Relaxed crystal structures

Ba2MgF6 (I4/mmm), relaxed in r2SCAN+rVV10:
{"group": "I4/mmm", "cell": {"a": 4.014, "c": 16.232}, "sites": [["Ba", "4e", 0, 0, 0.3501], ["Mg", "2a", 0, 0, 0], ["F", "4c", 0, 0.5, 0], ["F", "4e", 0, 0, 0.1182], ["F", "4d", 0, 0.5, 0.25]]}

ZnBe2F6 (C2), relaxed in r2SCAN:
{"group": "C2", "cell": {"a": 8.992, "b": 4.56, "c": 5.407, "beta": 90.09}, "sites": [["Zn", "2a", 0, 0, 0], ["Be", "4c", 0.2705, 0.8389, 0.3469], ["F", "4c", 0.1524, 0.7697, 0.1473], ["F", "4c", 0.4246, 0.7485, 0.2533], ["F", "4c", 0.2685, 0.172, 0.409]]}

Be2SnF6 (C2), relaxed in r2SCAN+rVV10:
{"group": "C2", "cell": {"a": 8.901, "b": 4.347, "c": 6.158, "beta": 103.08}, "sites": [["Sn", "2a", 0, 0, 0], ["Be", "4c", 0.2674, 0.4912, 0.36], ["F", "4c", 0.1597, 0.6531, 0.1574], ["F", "4c", 0.3969, 0.333, 0.2787], ["F", "4c", 0.3255, 0.7368, 0.5452]]}

Be2GeF6 (C2), relaxed in r2SCAN+rVV10:
{"group": "C2", "cell": {"a": 8.548, "b": 4.379, "c": 6.056, "beta": 103.87}, "sites": [["Ge", "2a", 0, 0, 0], ["Be", "4c", 0.2669, 0.5436, 0.3576], ["F", "4c", 0.149, 0.6886, 0.1416], ["F", "4c", 0.401, 0.387, 0.2754], ["F", "4c", 0.3256, 0.7995, 0.5357]]}

BeGe2F6 (C2), relaxed in r2SCAN+rVV10:
{"group": "C2", "cell": {"a": 8.839, "b": 4.566, "c": 6.574, "beta": 104.15}, "sites": [["Be", "2a", 0, 0, 0], ["Ge", "4c", 0.3229, 0.9608, 0.3021], ["F", "4c", 0.1157, 0.8069, 0.164], ["F", "4c", 0.3946, 0.6856, 0.1046], ["F", "4c", 0.3395, 0.6646, 0.4894]]}

BeGe2F6 (C2), relaxed in r2SCAN+rVV10:
{"group": "C2", "cell": {"a": 8.089, "b": 7.846, "c": 4.001, "beta": 87.07}, "sites": [["Be", "2a", 0, 0, 0], ["Ge", "4c", 0.2915, 0.0329, 0.428], ["F", "4c", 0.1112, 0.8973, 0.2359], ["F", "4c", 0.1204, 0.1086, 0.768], ["F", "4c", 0.3379, 0.8654, 0.7089]]}

BeSn2F6 (C2), relaxed in r2SCAN+rVV10:
{"group": "C2", "cell": {"a": 9.078, "b": 4.616, "c": 6.695, "beta": 103.96}, "sites": [["Be", "2a", 0, 0, 0], ["Sn", "4c", 0.3222, 1.0173, 0.3019], ["F", "4c", 0.1092, 0.8092, 0.1646], ["F", "4c", 0.3904, 0.6833, 0.0915], ["F", "4c", 0.3398, 0.6763, 0.5089]]}
